Relaxed structures: Pnma Co2Si(101) on Fm-3m PbSe(111)

2 cells of Co2Si(101) on 4 of PbSe(111), with [010] along [11-2]; the film is strained by +2.8% and +2.6% in the plane and −2.1% along its normal. The learned potential PET-MAD placed the film on the substrate, for up to three pairs of terminations. DFT then relaxed up to 6 Å on each side of the interface, with the rest of the substrate held and the rest of the film rigid, and the same atoms of each slab alone.

The interface (48 Co, 28 Pb, 28 Se and 24 Si atoms), relaxed in r2SCAN+rVV10:
128
Lattice="-6.5178 -3.763 0 4.3452 -7.5261 0 0 0 50.4" pbc="T T F"
Pb -0.104 -5.079 7.345
Pb -2.277 -1.316 7.345
Se 2.083 -6.323 8.72
Se -0.09 -2.56 8.72
Se 0.064 -9.99 8.839
Se -2.109 -6.227 8.839
Pb -0.058 -7.554 10.519
Pb -2.231 -3.79 10.519
Pb 2.162 -3.776 10.656
Pb -0.011 -0.013 10.656
Se -2.224 -8.81 12.345
Se -4.397 -5.048 12.345
Se 2.226 -8.747 12.413
Se 0.054 -4.984 12.413
Pb -2.173 -6.272 14.155
Pb 2.173 -6.272 14.155
Pb -4.345 -2.509 14.155
Pb 0 -2.509 14.155
Se 0 -7.526 15.929
Se -2.173 -3.763 15.929
Se 2.173 -3.763 15.929
Se 0 0 15.929
Pb -2.173 -8.78 17.703
Pb -4.345 -5.017 17.703
Pb 0 -5.017 17.703
Pb -2.173 -1.254 17.703
Se -2.173 -6.272 19.477
Se 2.173 -6.272 19.477
Se -4.345 -2.509 19.477
Se 0 -2.509 19.477
Pb 0 -7.526 21.25
Pb -2.173 -3.763 21.25
Pb 2.173 -3.763 21.25
Pb 0 0 21.25
Se -2.173 -8.78 23.024
Se -4.345 -5.017 23.024
Se 0 -5.017 23.024
Se -2.173 -1.254 23.024
Pb -2.173 -6.272 24.798
Pb 2.173 -6.272 24.798
Pb -4.345 -2.509 24.798
Pb 0 -2.509 24.798
Se 2.159 -3.771 26.368
Se -6.492 -3.764 26.59
Se -0.006 -7.443 26.677
Se -2.176 -3.861 26.714
Pb -2.329 -1.344 28.337
Pb -2.178 -8.752 28.425
Pb -4.39 -5.095 28.417
Pb -0.01 -4.97 28.37
Se -4.518 -2.65 29.802
Se -1.945 -6.088 30.255
Pb 0.691 -7.33 30.956
Pb -1.615 -3.27 30.993
Se 3.036 -5.563 31.103
Se -5.146 -6.056 31.524
Co -1.03 -5.915 32.571
Co 2.326 -4.067 32.648
Si -0.6 -10.122 33.016
Co -3.496 -5.385 33.131
Co -0.072 -3.41 33.136
Si 2.631 -8.251 33.193
Co -5.948 -4.67 33.206
Co -2.878 -9.914 33.258
Co -2.682 -2.796 33.285
Co 0.335 -8.047 33.408
Si -2.175 -7.496 33.634
Si 0.954 -5.539 33.681
Si -1.72 -4.521 34.372
Si -4.995 -6.336 34.56
Co -4.285 -3.854 34.86
Co -0.951 -1.982 34.902
Co -1.277 -9.033 35.121
Co -3.846 -8.368 35.055
Co 1.969 -7.095 35.13
Co -0.612 -6.495 35.056
Si -2.247 -11.117 35.287
Si 1.032 -9.236 35.321
Co -3.044 -5.928 35.625
Co 0.177 -4.091 35.617
Co -2.308 -3.486 36.414
Co -5.579 -5.331 36.507
Si -2.072 -7.667 36.783
Si 1.187 -5.767 36.817
Co -3.029 -9.765 36.957
Co 0.229 -7.87 36.968
Co -4.791 -2.924 36.99
Co -1.55 -1.044 36.991
Co -4.355 -7.452 37.259
Co -1.098 -5.584 37.269
Si -3.611 -4.96 37.595
Si -0.376 -3.089 37.59
Si -6.42 -3.884 38.326
Si -3.161 -2.002 38.326
Co -1.354 -8.899 38.667
Co 1.905 -7.017 38.667
Co -5.256 -5.901 38.944
Co -1.997 -4.019 38.944
Co -2.686 -6.584 38.993
Co 0.573 -4.703 38.993
Si -3.641 -8.696 39.137
Si -0.382 -6.814 39.137
Co -4.479 -3.483 39.443
Co -1.22 -1.601 39.443
Co -2.65 -10.416 40.293
Co 0.609 -8.535 40.293
Si -3.486 -5.201 40.661
Si -0.227 -3.319 40.661
Co -4.432 -7.325 40.807
Co -1.173 -5.443 40.807
Co -1.868 -8.008 40.854
Co 1.391 -6.126 40.854
Co -5.8 -4.958 41.09
Co -2.541 -3.077 41.09
Si -0.663 -10.095 41.416
Si 2.596 -8.213 41.416
Si -3.61 -8.752 42.412
Si -0.351 -6.87 42.412
Co -2.75 -6.474 42.547
Co 0.509 -4.593 42.547
Co -2.364 -10.911 42.718
Co 0.895 -9.03 42.718
Co -4.067 -4.189 42.747
Co -0.808 -2.308 42.747
Si -5.053 -6.248 42.868
Si -1.794 -4.366 42.868
Co -1.43 -8.766 43.066
Co 1.829 -6.884 43.066

The strained slab of Pnma Co2Si(101) alone (48 Co and 24 Si atoms), relaxed in r2SCAN+rVV10:
72
Lattice="-6.5178 -3.763 0 4.3452 -7.5261 0 0 0 24" pbc="T T F"
Co -4.327 -7.533 6.893
Co -1.068 -5.652 6.892
Si -0.692 -10.067 7.027
Si 2.568 -8.186 7.027
Co -3.353 -5.457 7.236
Co -6.005 -4.627 7.22
Co -0.094 -3.575 7.236
Co -2.746 -2.746 7.22
Co -2.968 -9.887 7.433
Co 0.291 -8.006 7.433
Si -2.098 -7.631 7.495
Si 1.161 -5.749 7.496
Si -5.07 -6.246 8.564
Si -1.811 -4.364 8.564
Co -4.269 -3.871 8.84
Co -1.01 -1.989 8.84
Co -3.854 -8.352 9.108
Co -0.595 -6.471 9.108
Co -1.303 -9.007 9.171
Co 1.955 -7.126 9.171
Si -2.246 -11.137 9.288
Si 1.013 -9.256 9.288
Co -3.076 -5.936 9.678
Co 0.183 -4.054 9.678
Co -5.605 -5.319 10.524
Co -2.346 -3.438 10.524
Si -2.086 -7.651 10.821
Si 1.173 -5.77 10.821
Co -3.037 -9.768 10.984
Co 0.222 -7.887 10.984
Co -4.821 -2.915 11.001
Co -1.562 -1.033 11.001
Co -4.373 -7.452 11.305
Co -1.114 -5.57 11.305
Si -3.642 -4.956 11.632
Si -0.383 -3.075 11.632
Si -6.435 -3.882 12.355
Si -3.176 -2 12.355
Co -1.369 -8.897 12.696
Co 1.89 -7.015 12.696
Co -2.701 -6.582 13.023
Co -5.271 -5.899 12.973
Co 0.558 -4.701 13.023
Co -2.012 -4.017 12.973
Si -3.656 -8.694 13.166
Si -0.397 -6.812 13.166
Co -4.494 -3.481 13.472
Co -1.235 -1.599 13.472
Co -2.665 -10.415 14.322
Co 0.594 -8.533 14.322
Si -3.501 -5.199 14.69
Si -0.242 -3.317 14.69
Co -4.447 -7.323 14.836
Co -1.188 -5.441 14.836
Co -1.883 -8.006 14.884
Co 1.376 -6.124 14.884
Co -5.814 -4.956 15.119
Co -2.555 -3.075 15.119
Si -0.678 -10.093 15.445
Si 2.581 -8.211 15.445
Si -3.624 -8.75 16.441
Si -0.366 -6.868 16.441
Co -2.765 -6.472 16.576
Co 0.494 -4.591 16.576
Co -2.378 -10.91 16.747
Co 0.88 -9.028 16.747
Co -4.082 -4.187 16.776
Co -0.823 -2.306 16.776
Si -5.068 -6.246 16.898
Si -1.809 -4.364 16.898
Co -1.444 -8.764 17.095
Co 1.814 -6.882 17.095

The interface (48 Co, 28 Pb, 28 Se and 24 Si atoms), relaxed in r2SCAN+rVV10:
128
Lattice="-6.5178 -3.763 0 4.3452 -7.5261 0 0 0 50.4" pbc="T T F"
Pb -0.104 -5.079 7.188
Pb -2.277 -1.316 7.188
Se 2.083 -6.323 8.564
Se -0.09 -2.56 8.564
Se 0.064 -9.99 8.683
Se -2.109 -6.227 8.683
Pb -0.058 -7.554 10.363
Pb -2.231 -3.79 10.363
Pb 2.162 -3.776 10.5
Pb -0.011 -0.013 10.5
Se -2.224 -8.81 12.188
Se -4.397 -5.048 12.188
Se 2.226 -8.747 12.256
Se 0.054 -4.984 12.256
Pb -2.173 -6.272 13.998
Pb 2.173 -6.272 13.998
Pb -4.345 -2.509 13.998
Pb 0 -2.509 13.998
Se 0 -7.526 15.772
Se -2.173 -3.763 15.772
Se 2.173 -3.763 15.772
Se 0 0 15.772
Pb -2.173 -8.78 17.546
Pb -4.345 -5.017 17.546
Pb 0 -5.017 17.546
Pb -2.173 -1.254 17.546
Se -2.173 -6.272 19.32
Se 2.173 -6.272 19.32
Se -4.345 -2.509 19.32
Se 0 -2.509 19.32
Pb 0 -7.526 21.094
Pb -2.173 -3.763 21.094
Pb 2.173 -3.763 21.094
Pb 0 0 21.094
Se -2.173 -8.78 22.868
Se -4.345 -5.017 22.868
Se 0 -5.017 22.868
Se -2.173 -1.254 22.868
Pb -2.173 -6.272 24.642
Pb 2.173 -6.272 24.642
Pb -4.345 -2.509 24.642
Pb 0 -2.509 24.642
Se -0.009 -0.015 26.27
Se -4.32 -7.459 26.381
Se 0.023 -7.552 26.464
Se -2.289 -3.725 26.558
Pb -0.115 -5.119 27.984
Pb -2.073 -8.777 28.111
Pb -4.335 -4.946 28.285
Pb -1.613 -1.704 28.728
Se -2.225 -6.348 29.581
Se 0.236 -9.729 29.954
Se 3.597 -6.863 30.719
Pb 0.605 -6.598 30.759
Pb -1.284 -3.73 31.289
Se -4.507 -5.739 31.7
Si -4.204 -2.447 32.507
Si -0.9 -0.674 32.638
Co -2.275 -9.511 32.876
Co 0.897 -7.68 33.031
Co -3.107 -4.52 33.087
Co 0.332 -2.597 33.133
Co -0.352 -5.319 33.192
Si -1.425 -7.371 33.285
Co -3.705 -7.154 33.252
Si 1.917 -5.484 33.405
Co -2.26 -2.128 33.667
Co -5.475 -3.973 33.751
Co -0.429 -9.103 34.576
Co 2.865 -7.222 34.569
Si -1.215 -3.896 34.742
Si -4.476 -5.752 34.878
Co -2.872 -8.566 35.029
Co -2.173 -5.98 35.005
Co 1.068 -4.091 35.043
Co 0.373 -6.671 35.07
Co -3.486 -3.657 35.338
Co -0.278 -1.794 35.335
Si -1.711 -10.592 35.715
Si 1.553 -8.721 35.677
Si -1.256 -7.612 36.385
Si 2.018 -5.736 36.387
Co -3.752 -7.012 36.721
Co -0.518 -5.118 36.716
Co -0.066 -9.649 37.032
Co 3.177 -7.775 37.036
Co -5.101 -4.697 37.038
Co -1.841 -2.804 37.045
Si -2.798 -4.919 37.207
Si 0.461 -3.039 37.21
Co -2.549 -9.121 37.541
Co 0.704 -7.233 37.547
Co -1.79 -6.673 38.383
Co 1.469 -4.792 38.383
Si -1.553 -10.844 38.717
Si 1.705 -8.962 38.717
Co -4.286 -6.114 38.902
Co -1.027 -4.232 38.902
Co -3.595 -3.544 38.892
Co -0.336 -1.662 38.892
Co -0.583 -8.765 39.208
Co 2.675 -6.883 39.208
Si -3.124 -8.123 39.515
Si 0.134 -6.242 39.515
Si -2.647 -5.188 40.212
Si 0.612 -3.306 40.212
Co -5.187 -4.552 40.593
Co -1.928 -2.67 40.593
Co -2.193 -9.738 40.893
Co 1.066 -7.857 40.893
Co -1.478 -7.211 40.87
Co 1.781 -5.33 40.87
Si -4.22 -2.461 41.12
Si -0.962 -0.579 41.12
Co -3.945 -6.702 41.349
Co -0.686 -4.82 41.349
Co -3.202 -4.226 42.179
Co 0.057 -2.344 42.179
Si -2.963 -8.403 42.635
Si 0.296 -6.521 42.635
Co -0.692 -8.574 42.671
Co 2.567 -6.693 42.671
Co -5.705 -3.65 42.669
Co -2.446 -1.768 42.669
Co -2.047 -6.224 42.947
Co 1.212 -4.342 42.947
Si -4.564 -5.629 43.217
Si -1.305 -3.747 43.217

The strained slab of Pnma Co2Si(101) alone (48 Co and 24 Si atoms), relaxed in r2SCAN+rVV10:
72
Lattice="-6.5178 -3.763 0 4.3452 -7.5261 0 0 0 24" pbc="T T F"
Si -4.156 -2.576 6.743
Si -0.897 -0.695 6.743
Co -2.339 -9.486 7.005
Co 0.92 -7.604 7.005
Si -1.425 -7.306 7.267
Co -3.697 -7.134 7.306
Si 1.834 -5.424 7.267
Co -0.438 -5.253 7.306
Co -3 -4.579 7.278
Co 0.259 -2.698 7.278
Co -5.525 -3.968 7.769
Co -2.266 -2.086 7.769
Co -0.433 -9.023 8.627
Co 2.826 -7.142 8.627
Si -4.505 -5.734 8.84
Si -1.246 -3.853 8.84
Co -2.895 -8.523 9.091
Co 0.364 -6.642 9.091
Co -2.191 -5.979 9.085
Co 1.068 -4.098 9.085
Co -3.54 -3.643 9.367
Co -0.281 -1.762 9.367
Si -1.721 -10.556 9.739
Si 1.538 -8.675 9.739
Si -1.25 -7.61 10.437
Si 2.009 -5.728 10.437
Co -3.779 -6.992 10.75
Co -0.52 -5.111 10.75
Co -0.083 -9.63 11.068
Co 3.176 -7.749 11.068
Co -5.12 -4.669 11.078
Co -1.861 -2.787 11.078
Si -2.816 -4.896 11.247
Si 0.442 -3.014 11.247
Co -2.565 -9.094 11.584
Co 0.694 -7.213 11.584
Co -1.806 -6.647 12.417
Co 1.453 -4.765 12.417
Si -1.569 -10.818 12.752
Si 1.69 -8.936 12.752
Co -4.302 -6.088 12.937
Co -1.043 -4.206 12.937
Co -3.611 -3.518 12.927
Co -0.352 -1.636 12.927
Co -0.599 -8.739 13.242
Co 2.66 -6.857 13.242
Si -3.14 -8.097 13.55
Si 0.119 -6.216 13.55
Si -2.663 -5.162 14.247
Si 0.596 -3.28 14.247
Co -5.202 -4.526 14.628
Co -1.943 -2.644 14.628
Co -2.209 -9.712 14.928
Co 1.05 -7.831 14.928
Co -1.493 -7.185 14.905
Co 1.766 -5.304 14.905
Si 0.109 -9.961 15.155
Si 3.368 -8.079 15.155
Co -3.961 -6.676 15.384
Co -0.702 -4.794 15.384
Co -3.218 -4.199 16.214
Co 0.041 -2.318 16.214
Co -0.707 -8.548 16.706
Si -2.979 -8.377 16.67
Co 2.552 -6.667 16.706
Si 0.28 -6.495 16.67
Co -5.721 -3.623 16.704
Co -2.462 -1.742 16.704
Co -2.063 -6.198 16.982
Co 1.196 -4.316 16.982
Si -4.58 -5.602 17.252
Si -1.321 -3.721 17.252

The interface (48 Co, 28 Pb, 28 Se and 24 Si atoms), relaxed in r2SCAN+rVV10:
128
Lattice="-6.5178 -3.763 0 4.3452 -7.5261 0 0 0 50.4" pbc="T T F"
Pb -0.104 -5.079 7.211
Pb -2.277 -1.316 7.211
Se 2.083 -6.323 8.587
Se -0.09 -2.56 8.587
Se 0.064 -9.99 8.706
Se -2.109 -6.227 8.706
Pb -0.058 -7.554 10.386
Pb -2.231 -3.79 10.386
Pb 2.162 -3.776 10.523
Pb -0.011 -0.013 10.523
Se -2.224 -8.81 12.212
Se -4.397 -5.048 12.212
Se 2.226 -8.747 12.279
Se 0.054 -4.984 12.279
Pb -2.173 -6.272 14.022
Pb 2.173 -6.272 14.022
Pb -4.345 -2.509 14.022
Pb 0 -2.509 14.022
Se 0 -7.526 15.795
Se -2.173 -3.763 15.795
Se 2.173 -3.763 15.795
Se 0 0 15.795
Pb -2.173 -8.78 17.569
Pb -4.345 -5.017 17.569
Pb 0 -5.017 17.569
Pb -2.173 -1.254 17.569
Se -2.173 -6.272 19.343
Se 2.173 -6.272 19.343
Se -4.345 -2.509 19.343
Se 0 -2.509 19.343
Pb 0 -7.526 21.117
Pb -2.173 -3.763 21.117
Pb 2.173 -3.763 21.117
Pb 0 0 21.117
Se -2.173 -8.78 22.891
Se -4.345 -5.017 22.891
Se 0 -5.017 22.891
Se -2.173 -1.254 22.891
Pb -2.173 -6.272 24.665
Pb 2.173 -6.272 24.665
Pb -4.345 -2.509 24.665
Pb 0 -2.509 24.665
Se -2.199 -3.817 26.433
Se 2.165 -3.774 26.395
Se -0.01 -7.45 26.454
Se -6.453 -3.741 26.477
Pb 0.048 -5.043 28.073
Pb -2.356 -8.907 28.186
Pb -4.435 -5.07 28.247
Pb -2.084 -1.248 28.487
Se -4.328 -2.566 29.912
Se 2.247 -6.322 30.141
Pb -0.585 -7.271 30.43
Se -0.149 -2.089 30.504
Pb -2.174 -4.417 30.554
Se -3.62 -6.966 30.845
Co -3.563 -2.682 32.285
Si -1.478 -10.042 32.443
Co -0.755 -3.443 32.441
Si 1.825 -8.186 32.481
Co -4.09 -5.344 32.487
Co -0.201 -0.895 32.496
Co 2.763 -6.118 32.585
Co -0.457 -7.953 32.826
Si 0.25 -5.479 33.044
Si -2.941 -7.385 33.078
Si -2.527 -4.312 33.709
Si 0.805 -2.524 33.81
Co -5.013 -3.822 34.14
Co -1.802 -1.991 34.143
Co -1.36 -6.425 34.42
Co 1.931 -4.563 34.372
Co -2.074 -9.014 34.455
Co 1.222 -7.088 34.486
Si 0.277 -9.26 34.615
Si 3.511 -7.358 34.565
Co -3.773 -5.903 34.921
Co -0.559 -4.05 34.897
Co -3.06 -3.45 35.784
Co 0.169 -1.551 35.774
Si -2.834 -7.638 36.128
Si 0.429 -5.739 36.126
Co -1.206 -10.438 36.299
Co 2.048 -8.559 36.303
Co -0.518 -7.872 36.27
Co 2.744 -6.003 36.274
Co -1.859 -5.541 36.593
Co 1.394 -3.655 36.571
Si -4.387 -4.937 36.904
Si -1.117 -3.059 36.906
Si 0.428 -9.507 37.638
Si 3.687 -7.625 37.638
Co -2.1 -8.903 37.97
Co 1.159 -7.022 37.97
Co -3.444 -6.561 38.285
Co -0.185 -4.68 38.285
Co -2.76 -3.987 38.266
Co 0.499 -2.106 38.266
Si -1.132 -6.808 38.432
Si 2.127 -4.927 38.432
Co -5.247 -3.442 38.81
Co -1.988 -1.561 38.81
Co -0.128 -8.55 39.618
Co 3.131 -6.668 39.618
Si -4.236 -5.192 39.975
Si -0.977 -3.31 39.975
Co -2.631 -7.976 40.106
Co 0.628 -6.094 40.106
Co -1.93 -5.423 40.107
Co 1.329 -3.541 40.107
Co -3.276 -3.092 40.452
Co -0.017 -1.21 40.452
Si -1.451 -10.019 40.835
Si 1.808 -8.137 40.835
Si -0.942 -7.134 41.368
Si 2.316 -5.253 41.368
Co -3.489 -6.485 41.856
Co -0.23 -4.603 41.856
Co 0.174 -9.071 42.106
Co 3.433 -7.189 42.106
Co -4.815 -4.185 42.051
Co -1.556 -2.303 42.051
Si -2.523 -4.395 42.249
Si 0.736 -2.513 42.249
Co -2.301 -8.544 42.501
Co 0.958 -6.663 42.501
Co -1.493 -6.181 43.212
Co 1.766 -4.299 43.212

The strained slab of Pnma Co2Si(101) alone (48 Co and 24 Si atoms), relaxed in r2SCAN+rVV10:
72
Lattice="-6.5178 -3.763 0 4.3452 -7.5261 0 0 0 24" pbc="T T F"
Si -1.421 -10.067 6.553
Si 1.838 -8.185 6.553
Co -4.151 -5.338 6.706
Co -0.894 -3.453 6.706
Co -3.489 -2.72 6.715
Co -0.231 -0.839 6.715
Co -0.47 -7.952 6.918
Co 2.79 -6.07 6.918
Si -2.998 -7.333 7.226
Si 0.26 -5.45 7.226
Si -2.515 -4.408 7.944
Si 0.744 -2.526 7.944
Co -5.026 -3.822 8.344
Co -1.768 -1.939 8.344
Co -2.059 -8.962 8.626
Co 1.2 -7.08 8.625
Co -1.348 -6.428 8.587
Co 1.91 -4.547 8.588
Si 0.264 -9.222 8.751
Si 3.523 -7.34 8.751
Co -3.809 -5.93 9.12
Co -0.55 -4.047 9.119
Co -3.081 -3.426 9.957
Co 0.178 -1.545 9.957
Si -2.829 -7.628 10.307
Si 0.43 -5.746 10.307
Co -0.518 -7.87 10.45
Co 2.741 -5.988 10.45
Co -1.216 -10.42 10.476
Co 2.043 -8.539 10.476
Co -1.864 -5.533 10.773
Co 1.394 -3.652 10.773
Si -4.391 -4.921 11.091
Si -1.132 -3.04 11.091
Si 0.424 -9.497 11.82
Si 3.683 -7.615 11.82
Co -2.103 -8.893 12.152
Co 1.156 -7.012 12.152
Co -2.763 -3.977 12.449
Co 0.496 -2.096 12.449
Co -3.448 -6.551 12.467
Co -0.189 -4.67 12.467
Si -1.135 -6.799 12.615
Si 2.124 -4.917 12.615
Co -5.25 -3.433 12.992
Co -1.991 -1.551 12.992
Co -0.131 -8.54 13.801
Co 3.128 -6.659 13.801
Si -4.239 -5.182 14.158
Si -0.98 -3.3 14.158
Co -2.634 -7.966 14.289
Co 0.625 -6.084 14.289
Co -1.933 -5.413 14.29
Co 1.326 -3.531 14.29
Co -3.28 -3.082 14.635
Co -0.021 -1.2 14.635
Si -1.455 -10.009 15.018
Si 1.804 -8.127 15.018
Si -0.946 -7.124 15.551
Si 2.313 -5.243 15.551
Co -3.493 -6.475 16.039
Co -0.234 -4.593 16.039
Co -4.818 -4.175 16.234
Co -1.559 -2.293 16.234
Co 0.171 -9.061 16.289
Co 3.43 -7.179 16.289
Si -2.526 -4.385 16.431
Si 0.733 -2.504 16.431
Co -2.304 -8.535 16.683
Co 0.954 -6.653 16.683
Co -1.496 -6.171 17.395
Co 1.763 -4.289 17.395
